Relaxed crystal structures

Mn2SiO5 (I41/a), relaxed in r2SCAN+U:
{"group": "I4_1/a", "origin": 2, "cell": {"a": 5.401, "c": 12.193}, "sites": [["Mn", "8c", 0, 0, 0], ["Si", "4b", 0, 0.25, 0.625], ["O", "4a", 0, 0.25, 0.125], ["O", "16f", 0.2482, 0.2851, 0.946]]}

Mn4SiO10 (P-421m), relaxed in r2SCAN+U:
{"group": "P-42_1m", "cell": {"a": 4.349, "c": 14.185}, "sites": [["Mn", "2c", 0, 0.5, 0.0499], ["Mn", "2c", 0, 0.5, 0.2457], ["Mn", "2c", 0, 0.5, 0.4493], ["Mn", "2c", 0, 0.5, 0.6535], ["Si", "2c", 0, 0.5, 0.8519], ["O", "4e", 0.3107, 0.8107, 0.0543], ["O", "4e", 0.3108, 0.8108, 0.2419], ["O", "4e", 0.3054, 0.8054, 0.4487], ["O", "4e", 0.3054, 0.8054, 0.6528], ["O", "4e", 0.2958, 0.7958, 0.8522]]}

CaMnO3 (Pnma), relaxed in SCAN:
{"group": "Pnma", "cell": {"a": 5.255, "b": 7.4, "c": 5.226}, "sites": [["Ca", "4c", 0.0368, 0.25, 0.9932], ["Mn", "4b", 0, 0, 0.5], ["O", "4c", 0.4892, 0.25, 0.0677], ["O", "8d", 0.2868, 0.0351, 0.7124]]}

CaMgO2 (C2/c), relaxed in r2SCAN+U:
{"group": "C2/c", "cell": {"a": 11.095, "b": 6.444, "c": 5.527, "beta": 109.4}, "sites": [["Mg", "8f", 0.1215, 0.1204, -0.0143], ["Ca", "8f", 0.1265, 0.6288, -0.0048], ["O", "4e", 0, 0.1048, 0.25], ["O", "4e", 0, 0.6464, 0.25], ["O", "8f", 0.2562, 0.3778, 0.2355]]}
